Relaxed surfaces of Be3Cu13Ge2 (P-6m2)

Miller indices refer to the conventional cell with roughly a = 7.6 Å, c = 4.1 Å. A slab's termination, or an adsorbate's site, needn't be the most stable one. Unless it was free, the lattice is the bulk crystal's, which may come from another functional.

A (10-10) slab (6 Be, 26 Cu and 4 Ge atoms), relaxed in RPBE with the first 24 atoms held:
36
Lattice="4.1725 0 0 0 7.78 0 0 0 26.1243" pbc="T T F"
Ge 2.086 3.89 5.842
Cu 2.086 1.235 5.903
Cu 2.086 6.545 5.903
Cu 0 2.509 6.579
Cu 0 5.271 6.579
Be 0 0 6.68
Cu 2.086 0 8.082
Cu 2.086 2.55 8.09
Cu 2.086 5.23 8.09
Be 0 1.213 8.792
Cu 0 3.89 8.777
Be 0 6.567 8.792
Cu 2.086 1.289 10.254
Ge 2.086 3.89 10.312
Cu 2.086 6.491 10.254
Cu 0 0 10.942
Cu 0 2.582 11.067
Cu 0 5.198 11.067
Ge 2.086 0 12.558
Cu 2.086 2.639 12.593
Cu 2.086 5.141 12.593
Cu 0 1.399 13.365
Be 0 3.89 13.39
Cu 0 6.381 13.365
Cu 2.086 3.89 14.804
Cu 2.086 1.32 14.871
Cu 2.086 6.46 14.871
Cu 0 0 15.473
Be 0 2.626 15.469
Be 0 5.154 15.469
Cu 2.086 2.604 17.032
Cu 2.086 5.176 17.032
Ge 2.086 0 17.312
Cu 0 3.89 17.412
Cu 0 1.362 17.578
Cu 0 6.418 17.578

A (10-10) slab with Cl added as an adsorbate (12 Be, 1 Cl, 52 Cu and 8 Ge atoms), relaxed in RPBE with the first 48 atoms held:
73
Lattice="-8.345 0 0 -4.1725 -7.78 0 0 0 26.1243" pbc="T T F"
Cu -8.345 -6.418 6.046
Cu -4.173 -6.418 6.046
Cu -8.345 -1.362 6.046
Cu -4.173 -1.362 6.046
Cu -8.345 -3.89 6.212
Cu -4.173 -3.89 6.212
Ge -6.259 0 6.312
Ge -2.086 0 6.312
Cu -10.431 -5.176 6.592
Cu -6.259 -5.176 6.592
Cu -6.259 -2.604 6.592
Cu -2.086 -2.604 6.592
Be -8.345 -5.154 8.155
Be -4.173 -5.154 8.155
Be -8.345 -2.626 8.155
Be -4.173 -2.626 8.155
Cu -4.173 0 8.152
Cu 0 0 8.152
Cu -10.431 -6.46 8.753
Cu -6.259 -6.46 8.753
Cu -6.259 -3.89 8.821
Cu -2.086 -3.89 8.821
Cu -6.259 -1.32 8.753
Cu -2.086 -1.32 8.753
Be -8.345 -3.89 10.235
Be -4.173 -3.89 10.235
Cu -8.345 -6.381 10.259
Cu -4.173 -6.381 10.259
Cu -8.345 -1.399 10.259
Cu -4.173 -1.399 10.259
Cu -10.431 -5.141 11.031
Cu -6.259 -5.141 11.031
Cu -6.259 -2.639 11.031
Cu -2.086 -2.639 11.031
Ge -6.259 0 11.067
Ge -2.086 0 11.067
Cu -8.345 -5.198 12.558
Cu -4.173 -5.198 12.558
Cu -8.345 -2.582 12.558
Cu -4.173 -2.582 12.558
Cu -4.173 0 12.682
Cu 0 0 12.682
Ge -6.259 -3.89 13.313
Ge -2.086 -3.89 13.313
Cu -10.431 -6.491 13.37
Cu -6.259 -6.491 13.37
Cu -6.259 -1.289 13.37
Cu -2.086 -1.289 13.37
Be -8.331 -6.556 14.836
Be -4.187 -6.556 14.836
Cu -8.345 -3.89 14.826
Cu -4.173 -3.89 14.826
Be -8.359 -1.224 14.836
Be -4.158 -1.224 14.836
Cu -10.431 -5.215 15.511
Cu -6.259 -2.565 15.511
Cu -6.259 0 15.5
Cu -6.259 -5.254 15.586
Cu -2.086 -2.526 15.586
Cu -2.086 0 15.595
Be -8.259 0 16.845
Be -4.259 0 16.845
Cu -8.349 -5.255 17.02
Cu -4.168 -5.255 17.02
Cu -8.341 -2.525 17.02
Cu -4.177 -2.525 17.02
Cu -10.431 -6.545 17.682
Cu -6.259 -1.235 17.682
Cu -6.259 -6.481 17.844
Ge -10.431 -3.927 17.791
Ge -6.259 -3.853 17.791
Cu -2.086 -1.299 17.844
Cl -2.086 0 19.725

A (10-10) slab with Cl added as an adsorbate (12 Be, 1 Cl, 52 Cu and 8 Ge atoms), relaxed in RPBE with the first 48 atoms held:
73
Lattice="-8.345 0 0 -4.1725 -7.78 0 0 0 26.1243" pbc="T T F"
Cu -8.345 -6.418 6.046
Cu -4.173 -6.418 6.046
Cu -8.345 -1.362 6.046
Cu -4.173 -1.362 6.046
Cu -8.345 -3.89 6.212
Cu -4.173 -3.89 6.212
Ge -6.259 0 6.312
Ge -2.086 0 6.312
Cu -10.431 -5.176 6.592
Cu -6.259 -5.176 6.592
Cu -6.259 -2.604 6.592
Cu -2.086 -2.604 6.592
Be -8.345 -5.154 8.155
Be -4.173 -5.154 8.155
Be -8.345 -2.626 8.155
Be -4.173 -2.626 8.155
Cu -4.173 0 8.152
Cu 0 0 8.152
Cu -10.431 -6.46 8.753
Cu -6.259 -6.46 8.753
Cu -6.259 -3.89 8.821
Cu -2.086 -3.89 8.821
Cu -6.259 -1.32 8.753
Cu -2.086 -1.32 8.753
Be -8.345 -3.89 10.235
Be -4.173 -3.89 10.235
Cu -8.345 -6.381 10.259
Cu -4.173 -6.381 10.259
Cu -8.345 -1.399 10.259
Cu -4.173 -1.399 10.259
Cu -10.431 -5.141 11.031
Cu -6.259 -5.141 11.031
Cu -6.259 -2.639 11.031
Cu -2.086 -2.639 11.031
Ge -6.259 0 11.067
Ge -2.086 0 11.067
Cu -8.345 -5.198 12.558
Cu -4.173 -5.198 12.558
Cu -8.345 -2.582 12.558
Cu -4.173 -2.582 12.558
Cu -4.173 0 12.682
Cu 0 0 12.682
Ge -6.259 -3.89 13.313
Ge -2.086 -3.89 13.313
Cu -10.431 -6.491 13.37
Cu -6.259 -6.491 13.37
Cu -6.259 -1.289 13.37
Cu -2.086 -1.289 13.37
Be -8.346 -6.554 14.834
Cu -8.319 -3.912 14.814
Cu -4.146 -3.868 14.814
Be -4.173 -1.226 14.834
Be -4.182 -6.565 14.905
Be -8.355 -1.215 14.905
Cu -10.406 -5.221 15.516
Cu -6.211 -5.236 15.542
Cu -6.233 -2.559 15.516
Cu -2.038 -2.544 15.542
Cu -6.274 0 15.536
Cu -2.088 0 15.56
Be -4.167 0 16.9
Cu -8.289 -5.241 17.013
Cu -4.122 -5.19 17.006
Cu -8.294 -2.59 17.006
Cu -4.116 -2.539 17.013
Be -8.245 0 17.031
Cu -10.308 -6.528 17.678
Cu -6.298 -6.481 17.749
Cu -6.136 -1.252 17.678
Cu -2.126 -1.299 17.749
Ge -10.372 -3.92 17.795
Ge -6.199 -3.86 17.795
Cl -0.604 0 19.125

A (10-10) slab with Cl added as an adsorbate (12 Be, 1 Cl, 52 Cu and 8 Ge atoms), relaxed in RPBE with the first 48 atoms held:
73
Lattice="-8.345 0 0 -4.1725 -7.78 0 0 0 26.1243" pbc="T T F"
Ge -6.259 -3.89 5.842
Ge -2.086 -3.89 5.842
Cu -10.431 -6.545 5.903
Cu -6.259 -6.545 5.903
Cu -6.259 -1.235 5.903
Cu -2.086 -1.235 5.903
Cu -8.345 -5.271 6.579
Cu -4.173 -5.271 6.579
Cu -8.345 -2.509 6.579
Cu -4.173 -2.509 6.579
Be -4.173 0 6.68
Be 0 0 6.68
Cu -10.431 -5.23 8.09
Cu -6.259 -5.23 8.09
Cu -6.259 -2.55 8.09
Cu -2.086 -2.55 8.09
Cu -6.259 0 8.082
Cu -2.086 0 8.082
Be -8.345 -6.567 8.792
Be -4.173 -6.567 8.792
Cu -8.345 -3.89 8.777
Cu -4.173 -3.89 8.777
Be -8.345 -1.213 8.792
Be -4.173 -1.213 8.792
Cu -10.431 -6.491 10.254
Cu -6.259 -6.491 10.254
Ge -6.259 -3.89 10.312
Ge -2.086 -3.89 10.312
Cu -6.259 -1.289 10.254
Cu -2.086 -1.289 10.254
Cu -4.173 0 10.942
Cu 0 0 10.942
Cu -8.345 -5.198 11.067
Cu -4.173 -5.198 11.067
Cu -8.345 -2.582 11.067
Cu -4.173 -2.582 11.067
Cu -10.431 -5.141 12.593
Cu -6.259 -5.141 12.593
Cu -6.259 -2.639 12.593
Cu -2.086 -2.639 12.593
Ge -6.259 0 12.558
Ge -2.086 0 12.558
Cu -8.345 -6.381 13.365
Cu -4.173 -6.381 13.365
Be -8.345 -3.89 13.39
Be -4.173 -3.89 13.39
Cu -8.345 -1.399 13.365
Cu -4.173 -1.399 13.365
Cu -10.424 -6.48 14.836
Cu -6.267 -6.48 14.836
Cu -10.432 -3.907 14.786
Cu -6.258 -3.907 14.786
Cu -6.283 -1.33 14.866
Cu -2.062 -1.33 14.866
Be -8.345 -5.159 15.439
Be -4.173 -5.135 15.443
Be -8.345 -2.646 15.447
Be -4.173 -2.739 15.544
Cu -4.173 -0.034 15.452
Cu -4.173 -7.674 15.565
Cu -10.448 -5.23 16.962
Cu -6.242 -5.23 16.962
Cu -6.252 -2.659 17.003
Cu -2.093 -2.659 17.003
Ge -6.255 -0.068 17.251
Ge -2.09 -0.068 17.251
Cu -8.345 -3.941 17.406
Cu -8.345 -6.461 17.548
Cu -4.173 -3.908 17.621
Cu -8.345 -1.426 17.56
Cu -4.173 -1.382 17.57
Cu -4.173 -6.54 17.842
Cl -4.173 -5.098 19.613

A (10-10) slab with Cl added as an adsorbate (12 Be, 1 Cl, 52 Cu and 8 Ge atoms), relaxed in RPBE with the first 48 atoms held:
73
Lattice="-8.345 0 0 -4.1725 -7.78 0 0 0 26.1243" pbc="T T F"
Cu -8.345 -6.418 6.046
Cu -4.173 -6.418 6.046
Cu -8.345 -1.362 6.046
Cu -4.173 -1.362 6.046
Cu -8.345 -3.89 6.212
Cu -4.173 -3.89 6.212
Ge -6.259 0 6.312
Ge -2.086 0 6.312
Cu -10.431 -5.176 6.592
Cu -6.259 -5.176 6.592
Cu -6.259 -2.604 6.592
Cu -2.086 -2.604 6.592
Be -8.345 -5.154 8.155
Be -4.173 -5.154 8.155
Be -8.345 -2.626 8.155
Be -4.173 -2.626 8.155
Cu -4.173 0 8.152
Cu 0 0 8.152
Cu -10.431 -6.46 8.753
Cu -6.259 -6.46 8.753
Cu -6.259 -3.89 8.821
Cu -2.086 -3.89 8.821
Cu -6.259 -1.32 8.753
Cu -2.086 -1.32 8.753
Be -8.345 -3.89 10.235
Be -4.173 -3.89 10.235
Cu -8.345 -6.381 10.259
Cu -4.173 -6.381 10.259
Cu -8.345 -1.399 10.259
Cu -4.173 -1.399 10.259
Cu -10.431 -5.141 11.031
Cu -6.259 -5.141 11.031
Cu -6.259 -2.639 11.031
Cu -2.086 -2.639 11.031
Ge -6.259 0 11.067
Ge -2.086 0 11.067
Cu -8.345 -5.198 12.558
Cu -4.173 -5.198 12.558
Cu -8.345 -2.582 12.558
Cu -4.173 -2.582 12.558
Cu -4.173 0 12.682
Cu 0 0 12.682
Ge -6.259 -3.89 13.313
Ge -2.086 -3.89 13.313
Cu -10.431 -6.491 13.37
Cu -6.259 -6.491 13.37
Cu -6.259 -1.289 13.37
Cu -2.086 -1.289 13.37
Be -8.345 -6.551 14.829
Cu -8.345 -3.924 14.817
Cu -4.173 -3.856 14.817
Be -4.173 -1.229 14.829
Be -4.173 -6.557 14.89
Be -8.345 -1.223 14.89
Cu -10.444 -5.229 15.53
Cu -6.246 -5.229 15.53
Cu -6.271 -2.551 15.53
Cu -2.074 -2.551 15.53
Cu -6.266 0 15.549
Cu -2.079 0 15.549
Be -4.173 0 16.919
Cu -8.345 -5.242 17.024
Cu -4.173 -5.169 17.006
Cu -8.345 -2.611 17.006
Cu -4.173 -2.538 17.024
Be 0 0 16.954
Cu -10.348 -6.514 17.708
Cu -6.342 -6.514 17.708
Cu -6.175 -1.266 17.708
Cu -2.17 -1.266 17.708
Ge -6.259 -3.89 17.8
Ge -2.086 -3.89 17.8
Cl 0 0 19.072

A (10-10) slab with OH added as an adsorbate (12 Be, 52 Cu, 8 Ge, 1 H and 1 O atoms), relaxed in RPBE with the first 48 atoms held:
74
Lattice="-8.345 0 0 -4.1725 -7.78 0 0 0 26.1243" pbc="T T F"
Cu -8.345 -6.418 6.046
Cu -4.173 -6.418 6.046
Cu -8.345 -1.362 6.046
Cu -4.173 -1.362 6.046
Cu -8.345 -3.89 6.212
Cu -4.173 -3.89 6.212
Ge -6.259 0 6.312
Ge -2.086 0 6.312
Cu -10.431 -5.176 6.592
Cu -6.259 -5.176 6.592
Cu -6.259 -2.604 6.592
Cu -2.086 -2.604 6.592
Be -8.345 -5.154 8.155
Be -4.173 -5.154 8.155
Be -8.345 -2.626 8.155
Be -4.173 -2.626 8.155
Cu -4.173 0 8.152
Cu 0 0 8.152
Cu -10.431 -6.46 8.753
Cu -6.259 -6.46 8.753
Cu -6.259 -3.89 8.821
Cu -2.086 -3.89 8.821
Cu -6.259 -1.32 8.753
Cu -2.086 -1.32 8.753
Be -8.345 -3.89 10.235
Be -4.173 -3.89 10.235
Cu -8.345 -6.381 10.259
Cu -4.173 -6.381 10.259
Cu -8.345 -1.399 10.259
Cu -4.173 -1.399 10.259
Cu -10.431 -5.141 11.031
Cu -6.259 -5.141 11.031
Cu -6.259 -2.639 11.031
Cu -2.086 -2.639 11.031
Ge -6.259 0 11.067
Ge -2.086 0 11.067
Cu -8.345 -5.198 12.558
Cu -4.173 -5.198 12.558
Cu -8.345 -2.582 12.558
Cu -4.173 -2.582 12.558
Cu -4.173 0 12.682
Cu 0 0 12.682
Ge -6.259 -3.89 13.313
Ge -2.086 -3.89 13.313
Cu -10.431 -6.491 13.37
Cu -6.259 -6.491 13.37
Cu -6.259 -1.289 13.37
Cu -2.086 -1.289 13.37
Be -8.335 -6.55 14.829
Cu -8.373 -3.896 14.812
Cu -4.201 -3.884 14.812
Be -4.163 -1.23 14.829
Be -4.162 -6.567 14.911
Be -8.334 -1.212 14.911
Cu -10.485 -5.236 15.543
Cu -6.286 -5.222 15.525
Cu -2.113 -2.558 15.525
Cu -6.313 -2.543 15.543
Cu -6.224 0 15.546
Cu -2.079 0 15.542
Be -4.19 -0.001 16.905
Cu -8.403 -5.22 17
Cu -4.229 -5.174 17.016
Cu -8.402 -2.605 17.015
Cu -4.231 -2.56 17
Be -4.377 -7.779 17.106
Cu -6.423 -6.529 17.699
Cu -2.249 -1.252 17.699
Cu -10.332 -6.465 17.763
Ge -6.321 -3.927 17.817
Ge -2.148 -3.853 17.817
Cu -6.16 -1.315 17.764
O -7.701 0 18.471
H -12.326 -7.778 19.331

A (10-10) slab with OH added as an adsorbate (12 Be, 52 Cu, 8 Ge, 1 H and 1 O atoms), relaxed in RPBE with the first 48 atoms held:
74
Lattice="-8.345 0 0 -4.1725 -7.78 0 0 0 26.1243" pbc="T T F"
Cu -8.345 -6.418 6.046
Cu -4.173 -6.418 6.046
Cu -8.345 -1.362 6.046
Cu -4.173 -1.362 6.046
Cu -8.345 -3.89 6.212
Cu -4.173 -3.89 6.212
Ge -6.259 0 6.312
Ge -2.086 0 6.312
Cu -10.431 -5.176 6.592
Cu -6.259 -5.176 6.592
Cu -6.259 -2.604 6.592
Cu -2.086 -2.604 6.592
Be -8.345 -5.154 8.155
Be -4.173 -5.154 8.155
Be -8.345 -2.626 8.155
Be -4.173 -2.626 8.155
Cu -4.173 0 8.152
Cu 0 0 8.152
Cu -10.431 -6.46 8.753
Cu -6.259 -6.46 8.753
Cu -6.259 -3.89 8.821
Cu -2.086 -3.89 8.821
Cu -6.259 -1.32 8.753
Cu -2.086 -1.32 8.753
Be -8.345 -3.89 10.235
Be -4.173 -3.89 10.235
Cu -8.345 -6.381 10.259
Cu -4.173 -6.381 10.259
Cu -8.345 -1.399 10.259
Cu -4.173 -1.399 10.259
Cu -10.431 -5.141 11.031
Cu -6.259 -5.141 11.031
Cu -6.259 -2.639 11.031
Cu -2.086 -2.639 11.031
Ge -6.259 0 11.067
Ge -2.086 0 11.067
Cu -8.345 -5.198 12.558
Cu -4.173 -5.198 12.558
Cu -8.345 -2.582 12.558
Cu -4.173 -2.582 12.558
Cu -4.173 0 12.682
Cu 0 0 12.682
Ge -6.259 -3.89 13.313
Ge -2.086 -3.89 13.313
Cu -10.431 -6.491 13.37
Cu -6.259 -6.491 13.37
Cu -6.259 -1.289 13.37
Cu -2.086 -1.289 13.37
Be -4.173 -6.541 14.839
Cu -4.173 -3.87 14.805
Cu -8.345 -3.837 14.831
Be -8.345 -1.219 14.825
Be -8.345 -6.565 14.897
Be -4.173 -1.221 14.905
Cu -10.411 -5.214 15.502
Cu -6.279 -5.214 15.502
Cu -6.256 -0.001 15.546
Cu -2.089 -0.001 15.546
Cu -6.251 -2.534 15.561
Cu -2.094 -2.534 15.561
Be -4.173 -7.762 16.936
Be -8.345 -7.632 17.049
Cu -8.345 -5.193 17.035
Cu -4.173 -5.197 16.982
Cu -4.173 -2.668 17.021
Cu -8.345 -2.525 17.05
Cu -10.549 -6.465 17.665
Cu -6.141 -6.465 17.665
Ge -10.406 -3.888 17.81
Ge -6.284 -3.888 17.81
Cu -6.381 -1.208 17.76
Cu -1.964 -1.208 17.76
O -4.173 -0.6 18.456
H -4.173 -0.077 19.276
